Relaxed structures from a DFT study of one Sb atom on free-standing monolayer 1H-WSe2 with two neighbouring Se vacancies in the upper face

They can include metastable forms and reference structures, such as a clean host or a free molecule. Learned potentials proposed many of the starting structures, and made any amorphous part.

A slab (SbSe52W27, net moment 1 μB), relaxed in r2SCAN+rVV10:
80
Lattice="14.8463 8.5715 0 -14.8463 8.5715 0 0 0 17" pbc="T T F"
Se 0.852 15.692 6.563
Se -0.823 1.369 6.799
Se -5.757 4.276 6.831
Se -2.464 4.274 6.809
Se 0.84 4.277 6.797
Se 4.142 4.273 6.826
Se -7.413 7.14 6.818
Se -4.111 7.136 6.835
Se -0.81 7.131 6.83
Se 2.495 7.135 6.824
Se 5.797 7.134 6.839
Se 9.1 7.142 6.833
Se -10.719 7.155 6.763
Se -12.346 9.968 6.765
Se -9.053 9.994 6.814
Se -5.76 9.991 6.829
Se -2.455 9.992 6.816
Se 0.843 9.983 6.807
Se 4.14 9.988 6.82
Se 7.446 9.988 6.83
Se 10.758 9.998 6.84
Se -4.113 12.845 6.804
Se -0.784 12.843 6.759
Se 2.47 12.842 6.754
Se 5.796 12.844 6.801
Se -7.407 12.852 6.832
Se -2.441 15.722 6.785
W 0.846 13.928 8.35
W 0.821 2.332 8.411
W -12.487 8.008 8.351
W -2.428 13.806 8.431
W 4.108 13.815 8.423
W -0.645 16.552 8.387
W -2.412 2.392 8.493
W -7.42 5.237 8.482
W -4.101 5.222 8.494
W -0.818 5.206 8.482
W 2.483 5.221 8.481
W 5.788 5.225 8.499
W -9.083 8.089 8.47
W -5.769 8.086 8.494
W -2.456 8.098 8.493
W 0.846 8.09 8.486
W 4.139 8.09 8.496
W 7.45 8.088 8.502
W 10.767 8.082 8.488
W -10.715 10.919 8.471
W -7.412 10.943 8.492
W 5.785 10.949 8.483
W 9.09 10.946 8.496
W -4.099 10.95 8.483
W -0.791 10.959 8.464
W 2.478 10.961 8.464
W -5.745 13.803 8.489
Se 0.83 4.223 10.121
Se 4.122 4.249 10.148
Se -10.838 7.134 10.075
Se -0.804 7.125 10.146
Se -12.426 9.871 10.072
Se -9.077 9.979 10.149
Se -2.438 10.018 10.147
Se 0.843 10.011 10.142
Se 4.123 10.017 10.146
Se 10.77 9.995 10.147
Se -4.065 12.867 10.132
Se -0.738 12.943 10.077
Se 2.427 12.949 10.075
Se 5.745 12.874 10.124
Se -2.338 15.688 10.093
Se -5.769 4.283 10.154
Se -2.444 4.271 10.172
Se -7.442 7.137 10.15
Se -4.108 7.138 10.156
Se 2.486 7.127 10.154
Se 5.79 7.134 10.163
Se 9.118 7.133 10.159
Se -5.753 9.997 10.154
Se 7.435 10 10.16
Se -7.4 12.849 10.158
Sb -0.72 1.236 10.437

A slab (SbSe52W27, net moment 1 μB), relaxed in r2SCAN+rVV10:
80
Lattice="14.8463 8.5715 0 -14.8463 8.5715 0 0 0 17" pbc="T T F"
Sb 2.677 1.545 5.547
Se -0.871 1.422 7.771
Se 0.795 15.679 7.771
Se 12.392 7.156 7.949
Se -2.499 4.286 8.021
Se 0.826 4.252 8.019
Se -10.752 7.162 8.019
Se 10.73 10.022 8.028
Se 2.461 12.837 8.021
Se -0.803 12.853 8.028
Se 2.448 1.414 8.06
Se -5.783 4.291 8.085
Se 4.134 4.273 8.113
Se 7.427 4.289 8.141
Se 2.479 7.121 8.104
Se 5.784 7.131 8.131
Se 9.091 7.148 8.102
Se -7.441 7.159 8.104
Se -4.138 7.158 8.101
Se -0.832 7.158 8.072
Se -9.08 10.016 8.113
Se -5.78 10.017 8.131
Se -2.478 10.014 8.103
Se 0.824 9.991 8.085
Se 4.129 9.981 8.101
Se 7.432 9.991 8.103
Se 5.782 12.845 8.072
Se -4.111 12.872 8.102
W 14.131 8.159 9.448
W -2.351 2.331 9.601
W 0.605 2.295 9.591
W -12.557 7.95 9.591
W 0.842 13.942 9.601
W -4.122 5.227 9.738
W -0.826 5.207 9.687
W 2.451 5.186 9.747
W -9.131 8.102 9.747
W 10.818 8.131 9.693
W -0.805 10.977 9.743
W 2.465 10.961 9.738
W 9.103 10.958 9.743
W 4.095 13.825 9.687
W -2.396 13.875 9.693
W 4.089 2.361 9.76
W -7.436 5.24 9.752
W 5.763 5.228 9.799
W 9.105 5.258 9.779
W -5.785 8.099 9.779
W -2.473 8.098 9.759
W 0.819 8.085 9.752
W 4.121 8.085 9.779
W 7.451 8.098 9.779
W -7.438 10.949 9.799
W -4.108 10.976 9.779
W 5.776 10.953 9.759
Se 2.181 1.26 11.271
Se 0.741 4.136 11.341
Se -2.418 4.187 11.337
Se -10.895 7.146 11.341
Se 12.655 7.307 11.277
Se 10.878 10.015 11.344
Se -0.735 12.986 11.344
Se 2.416 12.956 11.337
Se 4.073 4.243 11.442
Se -5.766 4.285 11.412
Se -7.473 7.144 11.419
Se -4.116 7.124 11.423
Se -0.826 7.094 11.396
Se 2.45 7.101 11.419
Se 5.785 7.148 11.449
Se 9.176 7.187 11.408
Se -9.136 9.979 11.442
Se -5.765 10.009 11.449
Se -2.446 10.021 11.425
Se 0.827 10.008 11.412
Se 4.111 10.018 11.423
Se 7.455 10.015 11.425
Se -4.035 12.925 11.408
Se 5.73 12.882 11.396
Se 7.441 4.297 11.453

A slab (SbSe52W27, net moment 1 μB), relaxed in r2SCAN+rVV10:
80
Lattice="14.8463 8.5715 0 -14.8463 8.5715 0 0 0 17" pbc="T T F"
Sb 0.993 0.589 5.125
Se -0.864 1.418 8.21
Se 0.795 15.689 8.209
Se 2.45 1.417 8.414
Se -2.499 4.274 8.445
Se 0.829 4.263 8.437
Se -10.741 7.161 8.437
Se 12.393 7.157 8.374
Se 2.45 12.844 8.445
Se -5.785 4.288 8.508
Se 4.122 4.258 8.541
Se 2.478 7.125 8.524
Se 9.087 7.147 8.524
Se -7.438 7.157 8.524
Se -4.139 7.153 8.524
Se -0.833 7.154 8.496
Se -9.1 10.015 8.541
Se -2.482 10.012 8.525
Se 0.819 9.992 8.508
Se 4.124 9.985 8.524
Se 7.428 9.991 8.526
Se 10.73 10.02 8.454
Se 5.777 12.847 8.496
Se -4.115 12.87 8.524
Se -0.805 12.857 8.454
Se 7.421 4.286 8.557
Se 5.777 7.127 8.553
Se -5.787 10.014 8.553
W 14.125 8.157 9.885
W -2.357 2.321 10.032
W 0.675 2.265 9.991
W -12.549 8.026 9.991
W 0.83 13.945 10.031
W -0.83 5.198 10.108
W 10.815 8.126 10.118
W 4.085 13.828 10.108
W -2.403 13.877 10.118
W 4.042 2.336 10.184
W -7.438 5.241 10.174
W -4.122 5.22 10.162
W 2.449 5.195 10.169
W 5.76 5.221 10.218
W 9.097 5.254 10.2
W -9.125 8.098 10.169
W -5.788 8.096 10.201
W -2.475 8.095 10.182
W 0.818 8.084 10.174
W 4.115 8.086 10.201
W 7.445 8.097 10.2
W -7.446 10.953 10.218
W -4.114 10.973 10.2
W -0.811 10.977 10.167
W 2.458 10.966 10.161
W 5.772 10.955 10.182
W 9.099 10.955 10.167
Se 2.176 1.258 11.731
Se 0.748 4.124 11.743
Se -10.902 7.16 11.743
Se 12.645 7.302 11.71
Se -2.419 4.182 11.761
Se -5.769 4.282 11.834
Se -7.472 7.142 11.844
Se -4.117 7.121 11.845
Se -0.827 7.088 11.816
Se 2.448 7.104 11.844
Se 9.167 7.183 11.829
Se -2.452 10.018 11.847
Se 0.822 10.008 11.834
Se 4.106 10.02 11.845
Se 7.448 10.013 11.847
Se 10.869 10.009 11.77
Se -4.043 12.922 11.829
Se 5.723 12.886 11.816
Se -0.745 12.983 11.769
Se 2.41 12.96 11.761
Se 4.066 4.236 11.857
Se 7.435 4.295 11.875
Se 5.778 7.143 11.868
Se -9.147 9.978 11.857
Se -5.773 10.007 11.868

A slab (SbSe52W27, net moment 1 μB), relaxed in r2SCAN+rVV10:
80
Lattice="14.8463 8.5715 0 -14.8463 8.5715 0 0 0 17" pbc="T T F"
Sb 14.173 8.498 6.035
Se -1.024 2.307 6.56
Se 1.142 15.374 7.129
Se 2.391 1.452 7.443
Se 0.893 4.401 7.433
Se -2.599 4.533 7.438
Se 10.685 10.06 7.433
Se -2.512 15.651 7.387
Se 4.165 4.316 7.503
Se -10.618 7.121 7.452
Se -0.812 7.229 7.543
Se -9.022 9.994 7.501
Se -0.78 12.734 7.45
Se 2.548 12.723 7.528
Se -4.113 12.826 7.55
Se -5.804 4.321 7.586
Se 7.446 4.297 7.588
Se 5.798 7.146 7.614
Se -7.406 7.151 7.61
Se -4.152 7.219 7.601
Se 2.513 7.158 7.6
Se 9.077 7.157 7.55
Se -5.765 10.009 7.606
Se -2.466 9.993 7.599
Se 0.873 9.968 7.605
Se 4.169 9.965 7.628
Se 7.418 10.004 7.594
Se 5.798 12.839 7.599
W 0.339 2.329 8.827
W -0.434 16.39 8.845
W -2.332 2.501 8.87
W -12.534 8.003 8.909
W 0.831 13.798 9.044
W -0.821 5.264 9.105
W 10.832 8.154 9.097
W -10.713 10.937 9.068
W -2.367 13.801 9.12
W 2.504 5.198 9.193
W 5.779 5.223 9.245
W -4.154 5.298 9.235
W -9.101 8.126 9.211
W -0.788 10.947 9.237
W -7.431 10.957 9.244
W 9.105 10.964 9.207
W -5.718 13.833 9.224
W 4.102 13.828 9.19
W -7.43 5.247 9.272
W -5.779 8.123 9.289
W -2.463 8.103 9.266
W 0.84 8.077 9.261
W 4.152 8.076 9.294
W 7.469 8.104 9.258
W 2.51 10.915 9.276
W -4.104 10.966 9.259
W 5.796 10.95 9.29
Se 0.826 0.588 10.625
Se -2.164 15.827 10.636
Se 0.756 4.02 10.663
Se -2.396 4.202 10.741
Se -10.941 7.253 10.746
Se 10.991 10.062 10.701
Se 4.076 4.16 10.849
Se 9.232 7.203 10.847
Se 2.422 12.943 10.835
Se -0.746 12.953 10.821
Se -5.753 4.273 10.912
Se -0.809 7.07 10.887
Se 2.474 7.062 10.918
Se 5.823 7.114 10.934
Se -7.48 7.171 10.922
Se -4.116 7.154 10.946
Se -9.177 10.012 10.858
Se -5.78 10.041 10.935
Se -2.444 10.021 10.923
Se 0.839 9.985 10.933
Se 7.502 10.004 10.925
Se -7.385 12.876 10.895
Se -4.016 12.927 10.86
Se 5.727 12.9 10.916
Se 4.153 9.988 10.965

A slab (SbSe52W27, net moment 1 μB), relaxed in r2SCAN+rVV10:
80
Lattice="14.8463 8.5715 0 -14.8463 8.5715 0 0 0 17" pbc="T T F"
Sb 12.174 8.97 5.173
Se -0.851 1.432 8.159
Se 0.799 15.706 8.159
Se 12.397 7.164 8.328
Se 2.45 1.427 8.369
Se -2.493 4.288 8.394
Se 0.837 4.274 8.396
Se -10.738 7.175 8.395
Se -0.827 7.166 8.449
Se 10.729 10.034 8.407
Se -0.801 12.87 8.407
Se 2.455 12.859 8.398
Se -5.781 4.3 8.462
Se 4.126 4.27 8.494
Se 7.426 4.298 8.51
Se 2.483 7.138 8.478
Se 5.782 7.14 8.506
Se -7.434 7.17 8.478
Se -4.134 7.165 8.478
Se 9.091 7.159 8.473
Se -9.095 10.027 8.494
Se -5.782 10.026 8.507
Se -2.477 10.024 8.479
Se 0.824 10.005 8.462
Se 4.128 9.998 8.478
Se 7.432 10.005 8.479
Se -4.109 12.881 8.478
Se 5.782 12.861 8.45
W 14.125 8.17 9.834
W -12.546 8.037 9.95
W -2.35 2.331 9.975
W 0.68 2.279 9.954
W 0.834 13.962 9.981
W 4.045 2.347 10.135
W -4.116 5.232 10.113
W -0.824 5.21 10.062
W 2.455 5.209 10.124
W -7.433 5.253 10.129
W -9.119 8.111 10.124
W -2.469 8.107 10.135
W 0.823 8.097 10.128
W 10.82 8.138 10.067
W -0.806 10.99 10.12
W 2.463 10.98 10.115
W 5.776 10.968 10.136
W 9.102 10.968 10.123
W 4.09 13.841 10.063
W -2.398 13.887 10.076
W 5.765 5.233 10.171
W 9.102 5.266 10.151
W -5.783 8.107 10.155
W 4.12 8.099 10.155
W 7.45 8.11 10.152
W -7.442 10.965 10.171
W -4.109 10.985 10.154
Se 2.183 1.27 11.687
Se 0.754 4.14 11.701
Se -2.414 4.189 11.71
Se -10.897 7.172 11.7
Se 12.648 7.315 11.664
Se 10.877 10.02 11.719
Se -0.738 12.997 11.723
Se 2.413 12.975 11.713
Se 4.073 4.247 11.81
Se -5.763 4.296 11.789
Se 7.441 4.308 11.827
Se -4.111 7.131 11.798
Se -0.822 7.1 11.769
Se 2.454 7.118 11.799
Se -7.467 7.155 11.799
Se 5.784 7.156 11.821
Se 9.174 7.197 11.78
Se -9.142 9.992 11.81
Se -5.768 10.019 11.822
Se -2.447 10.03 11.801
Se 0.827 10.022 11.788
Se 4.11 10.034 11.799
Se 7.452 10.025 11.801
Se -4.04 12.933 11.784
Se 5.728 12.898 11.771

A slab (SbSe52W27, net moment 1 μB), relaxed in r2SCAN+rVV10:
80
Lattice="14.8463 8.5715 0 -14.8463 8.5715 0 0 0 17" pbc="T T F"
Se -0.947 1.434 5.375
Sb -0.85 1.358 7.74
Se 0.83 15.642 7.915
Se -2.459 15.678 8.112
Se 2.457 1.421 8.152
Se -2.493 4.289 8.194
Se 0.842 4.286 8.178
Se -10.728 7.154 8.178
Se 10.744 10.016 8.212
Se -0.802 12.836 8.2
Se 2.462 12.827 8.19
Se 5.789 12.841 8.244
Se -5.773 4.28 8.267
Se 4.128 4.256 8.292
Se -7.43 7.148 8.272
Se 2.489 7.13 8.275
Se 5.786 7.122 8.302
Se 9.092 7.138 8.272
Se -4.134 7.153 8.275
Se -0.826 7.154 8.251
Se -9.093 10.01 8.285
Se -5.786 10.005 8.304
Se -2.478 10.004 8.275
Se 0.828 9.986 8.257
Se 4.136 9.979 8.276
Se 7.439 9.986 8.276
Se -7.424 12.851 8.305
Se -4.122 12.85 8.267
W -0.694 16.621 9.616
W 0.678 2.306 9.735
W -12.548 8.017 9.717
W -2.336 2.351 9.79
W 0.837 13.935 9.769
W -7.432 5.236 9.926
W -4.11 5.229 9.918
W -0.821 5.193 9.858
W 2.456 5.203 9.921
W -9.116 8.092 9.913
W -2.473 8.095 9.934
W 0.83 8.087 9.927
W 10.826 8.111 9.862
W -10.798 10.897 9.926
W 9.108 10.942 9.923
W -0.804 10.964 9.916
W 2.467 10.957 9.911
W 5.784 10.952 9.932
W -5.747 13.813 9.947
W -2.414 13.845 9.866
W 4.092 13.819 9.852
W 5.767 5.218 9.968
W -5.785 8.087 9.953
W 4.128 8.082 9.954
W 7.452 8.091 9.95
W -7.446 10.946 9.967
W -4.112 10.963 9.95
Se -2.212 15.838 11.449
Se 0.764 4.137 11.499
Se -2.416 4.191 11.521
Se -10.905 7.159 11.476
Se -12.682 9.817 11.465
Se 10.888 9.998 11.519
Se -0.739 12.973 11.513
Se 2.416 12.955 11.505
Se 4.074 4.225 11.602
Se -5.761 4.276 11.584
Se -7.471 7.137 11.596
Se -4.114 7.125 11.602
Se -0.82 7.089 11.564
Se 2.46 7.107 11.6
Se 5.789 7.138 11.621
Se 9.177 7.176 11.574
Se -9.146 9.97 11.605
Se -5.773 10 11.618
Se -2.447 10.014 11.6
Se 0.832 10.006 11.589
Se 4.117 10.017 11.596
Se 7.457 10.005 11.601
Se -7.408 12.859 11.625
Se -4.048 12.905 11.582
Se 5.728 12.883 11.566

A slab (SbSe52W27, net moment 1 μB), relaxed in r2SCAN+rVV10:
80
Lattice="14.8463 8.5715 0 -14.8463 8.5715 0 0 0 17" pbc="T T F"
Sb -0.958 1.41 5.439
Se 0.813 15.676 7.887
Se -0.855 1.383 7.982
Se 0.846 4.247 8.126
Se -2.492 4.268 8.126
Se -10.731 7.151 8.125
Se -12.384 9.981 8.099
Se 10.723 10.006 8.138
Se -0.799 12.845 8.143
Se 2.456 12.834 8.134
Se -2.443 15.712 8.058
Se 4.13 4.248 8.227
Se -5.777 4.273 8.199
Se -7.429 7.142 8.209
Se -4.131 7.142 8.209
Se -0.824 7.135 8.185
Se 2.486 7.114 8.212
Se 5.784 7.115 8.239
Se 9.095 7.133 8.212
Se -9.088 10.002 8.224
Se -5.779 9.999 8.238
Se -2.473 9.997 8.21
Se 0.826 9.98 8.195
Se 4.129 9.974 8.212
Se 7.43 9.978 8.212
Se -7.419 12.845 8.241
Se 5.783 12.836 8.183
Se -4.111 12.853 8.209
W -0.722 16.644 9.594
W -2.387 2.321 9.718
W 0.72 2.272 9.697
W -12.534 8.019 9.678
W 0.833 13.943 9.717
W -4.109 5.212 9.848
W -0.818 5.176 9.797
W 10.826 8.11 9.807
W 2.463 10.955 9.848
W 4.092 13.816 9.795
W -2.406 13.864 9.807
W -7.432 5.228 9.862
W 2.457 5.186 9.858
W 5.77 5.209 9.904
W -9.112 8.086 9.854
W -5.78 8.081 9.887
W -2.469 8.082 9.867
W 0.827 8.072 9.861
W 4.123 8.074 9.889
W 7.449 8.085 9.887
W -10.79 10.893 9.865
W -7.438 10.94 9.903
W 5.778 10.944 9.869
W 9.102 10.935 9.856
W -4.106 10.957 9.886
W -0.806 10.963 9.853
W -5.744 13.809 9.885
Se 0.765 4.122 11.445
Se -10.89 7.149 11.429
Se -12.64 9.818 11.428
Se 2.412 12.952 11.446
Se -2.217 15.838 11.421
Se -2.415 4.173 11.452
Se 4.078 4.222 11.541
Se -5.76 4.269 11.519
Se -7.464 7.129 11.532
Se -4.11 7.109 11.532
Se -0.819 7.073 11.5
Se 2.457 7.095 11.534
Se 9.172 7.168 11.513
Se -9.135 9.966 11.542
Se -2.445 10.004 11.534
Se 0.828 9.997 11.522
Se 4.111 10.01 11.532
Se 7.451 9.999 11.536
Se 10.866 9.991 11.465
Se -4.042 12.902 11.517
Se 5.73 12.874 11.504
Se -0.741 12.971 11.455
Se 5.786 7.13 11.556
Se -5.766 9.993 11.553
Se -7.404 12.852 11.561
